Relaxed point defects in Dy2Zr2O7 (Fd-3m)

Each is one defect in a periodic cell, named by the atoms that it adds and removes. Nearby atoms may have rearranged, and its site needn't be the most stable one. Unless it was free, the lattice is the bulk crystal's, which may come from another functional.

Zr in place of one O atom (Dy16O55Zr17, charge +2), loosely relaxed in r2SCAN:
88
Lattice="0 10.4774 0 -10.4774 0 0 0 0 10.4774" pbc="T T T"
Zr -7.727 8.034 0.005
Zr -2.767 2.576 0.084
Dy -2.533 8.054 0.187
O -1.398 3.98 0.969
O -9.272 4.289 1.192
O -6.441 9.464 1.246
O -3.755 9.757 1.23
O -9.094 1.32 1.322
O -1.499 1.36 1.28
O -6.642 3.754 1.31
O -3.973 3.869 1.293
O -6.923 6.541 1.328
O -0.999 6.542 1.344
O -3.963 6.667 1.275
O -8.962 8.666 1.555
O -1.141 9.177 1.694
Dy -0.025 2.772 2.461
Zr -7.924 5.06 2.488
Dy -2.533 5.254 2.526
Zr -5.199 0.014 2.638
Zr -2.277 0.082 2.633
Zr -10.384 7.721 2.626
Zr -5.203 3.11 2.668
Dy -5.439 7.356 2.703
Dy -8.255 10.332 2.791
O -3.785 1.551 2.931
O -6.138 5.117 3.525
O -6.369 1.483 3.6
O -8.603 3.521 3.625
O -9.032 6.413 3.646
O -1.167 4.027 3.9
O -1.365 6.983 3.945
O -6.551 9.105 3.901
O -3.668 9.468 3.881
O -1.153 1.063 4.002
O -3.917 3.942 4.038
O -9.72 9.06 4.081
O -4.134 6.695 4.323
O -8.91 0.981 4.649
Zr -7.803 2.559 5.217
Zr -2.743 7.941 5.203
Dy -2.492 2.684 5.298
Zr -5.116 5.174 5.35
Dy -0.269 5.435 5.351
Dy -8.082 7.974 5.443
Zr -0.017 10.455 5.464
Dy -5.377 10.31 5.577
O -6.485 3.86 6.142
O -1.41 9.135 6.214
O -6.369 6.555 6.309
O -3.897 1.258 6.392
O -9.133 3.548 6.376
O -2.075 6.455 6.398
O -6.792 1.262 6.62
O -3.916 4.112 6.597
O -4.065 8.826 6.573
O -1 1.29 6.693
O -9.33 6.602 6.672
O -1.292 4 6.847
O -6.709 9.105 6.833
O -9.238 9.483 6.773
Dy -7.788 5.166 7.612
Dy -5.179 2.596 7.819
Zr -10.457 2.717 7.813
Dy -2.681 10.348 7.76
Zr -2.701 5.226 7.911
Zr -5.443 7.889 7.985
Zr -7.74 10.439 8.082
Dy -10.37 7.972 8.173
O -4.26 6.306 8.535
O -9.162 1.4 8.739
O -6.55 3.946 8.984
O -9.486 4.138 9.009
O -1.415 6.301 9.127
O -6.78 6.759 9.096
O -3.604 3.872 9.215
O -4.063 8.923 9.187
O -1.3 9.341 9.217
O -3.843 1.211 9.312
O -1.21 2.081 9.308
O -6.573 1.183 9.36
O -8.934 9.328 9.377
O -9.344 6.822 9.871
Zr -5.208 10.364 10.163
Dy -0.016 0.303 10.333
Dy -7.963 2.771 10.284
Dy -5.291 5.223 10.312
Zr -0.087 5.306 10.38

Zr in place of one O atom (Dy16O55Zr17, charge +3, atomic moments summing to 0.7 μB), loosely relaxed in r2SCAN:
88
Lattice="0 10.4774 0 -10.4774 0 0 0 0 10.4774" pbc="T T T"
Zr -2.774 2.569 0.231
Dy -2.526 7.966 0.159
O -1.374 3.95 1.042
O -9.248 4.293 1.224
O -6.58 9.552 1.185
O -9.034 1.341 1.304
O -1.371 1.339 1.322
O -6.616 3.722 1.303
O -3.966 3.994 1.324
O -6.88 6.568 1.298
O -3.919 6.627 1.274
O -3.89 9.485 1.279
O -0.986 6.516 1.377
O -9.071 8.707 1.484
O -1.241 9.132 1.745
O -3.935 1.54 2.032
Zr -2.36 0.079 2.531
Dy -10.413 2.753 2.534
Zr -7.895 5.11 2.478
Dy -2.492 5.252 2.58
Zr -10.401 7.717 2.648
Zr -5.281 10.398 2.594
Zr -5.202 3.155 2.659
Dy -5.355 7.312 2.689
Dy -8.31 10.309 2.745
O -6.051 5.159 3.463
O -6.216 1.478 3.617
O -8.471 3.582 3.637
O -8.987 6.455 3.625
O -6.563 9.096 3.859
O -3.767 9.626 3.921
O -1.125 4 3.969
O -1.327 6.981 3.999
O -1.424 0.997 4.064
O -3.915 3.775 4.069
O -9.707 9.081 4.074
O -4.034 6.638 4.291
O -9.101 1.141 4.445
Zr -2.724 7.941 5.247
Zr -7.858 2.569 5.264
Zr -5.107 5.16 5.346
Zr -0.056 0.001 5.424
Dy -2.441 2.697 5.43
Dy -0.263 5.433 5.412
Dy -8.073 7.997 5.42
Dy -5.361 10.347 5.578
O -6.503 3.877 6.103
O -1.396 9.143 6.244
O -6.311 6.558 6.292
O -9.165 3.566 6.392
O -3.901 1.272 6.465
O -2.083 6.48 6.452
O -6.842 1.269 6.599
O -3.925 4.139 6.635
O -4.06 8.828 6.56
O -0.976 1.307 6.713
O -9.303 6.627 6.669
O -9.228 9.559 6.718
O -6.702 9.113 6.815
O -1.288 4.023 6.92
Dy -7.774 5.18 7.613
Dy -2.668 10.353 7.801
Dy -5.15 2.59 7.893
Zr -10.476 2.713 7.888
Zr -2.717 5.22 7.973
Zr -5.439 7.883 7.96
Zr -7.73 10.45 8.064
Dy -10.373 7.987 8.153
O -4.244 6.332 8.613
O -9.145 1.403 8.755
O -6.541 3.954 8.98
O -9.465 4.142 9.035
O -6.808 6.775 9.052
O -4.036 8.928 9.143
O -1.417 6.292 9.167
O -1.282 9.336 9.244
O -3.597 3.838 9.262
O -8.918 9.311 9.318
O -6.542 1.164 9.384
O -3.83 1.187 9.421
O -1.219 2.084 9.363
O -9.363 6.812 9.876
Zr -5.196 10.272 10.147
Dy -10.45 0.291 10.337
Dy -7.974 2.785 10.266
Dy -5.279 5.236 10.324
Zr -0.086 5.285 10.411
Zr -7.763 8.017 10.464
